Relaxed crystal structures

LiMgGe (Pnma), no spin, relaxed in r2SCAN:
{"group": "Pnma", "cell": {"a": 6.022, "b": 4.3, "c": 8.195}, "sites": [["Mg", "4c", 0.0702, 0.25, 0.1669], ["Li", "4c", 0.1529, 0.25, 0.5271], ["Ge", "4c", 0.2356, 0.25, 0.8378]]}

LiMgGa (Pnma), relaxed in r2SCAN:
{"group": "Pnma", "cell": {"a": 5.728, "b": 4.313, "c": 8.557}, "sites": [["Li", "4c", 0.0682, 0.25, 0.2334], ["Mg", "4c", 0.1498, 0.25, 0.591], ["Ga", "4c", 0.142, 0.25, 0.9249]]}

LiCdGa (Pnma), relaxed in r2SCAN:
{"group": "Pnma", "cell": {"a": 5.099, "b": 4.867, "c": 8.498}, "sites": [["Cd", "4c", 0.1644, 0.25, 0.1599], ["Li", "4c", 0.1749, 0.25, 0.5033], ["Ga", "4c", 0.1781, 0.25, 0.8294]]}

LiZnGe (Pnma), no spin, relaxed in r2SCAN:
{"group": "Pnma", "cell": {"a": 6.377, "b": 4.145, "c": 7.489}, "sites": [["Li", "4c", 0.023, 0.25, 0.1883], ["Zn", "4c", 0.1811, 0.25, 0.5565], ["Ge", "4c", 0.2747, 0.25, 0.877]]}

LiZnGa (Pnma), relaxed in r2SCAN:
{"group": "Pnma", "cell": {"a": 4.815, "b": 4.495, "c": 8.097}, "sites": [["Zn", "4c", 0.1568, 0.25, 0.1696], ["Li", "4c", 0.1732, 0.25, 0.5001], ["Ga", "4c", 0.165, 0.25, 0.836]]}

Li2Ga (Cmcm), relaxed in r2SCAN:
{"group": "Cmcm", "cell": {"a": 8.196, "b": 5.142, "c": 4.391}, "sites": [["Li", "8g", 0.158, 0.1527, 0.25], ["Ga", "4c", 0, 0.6346, 0.25]]}
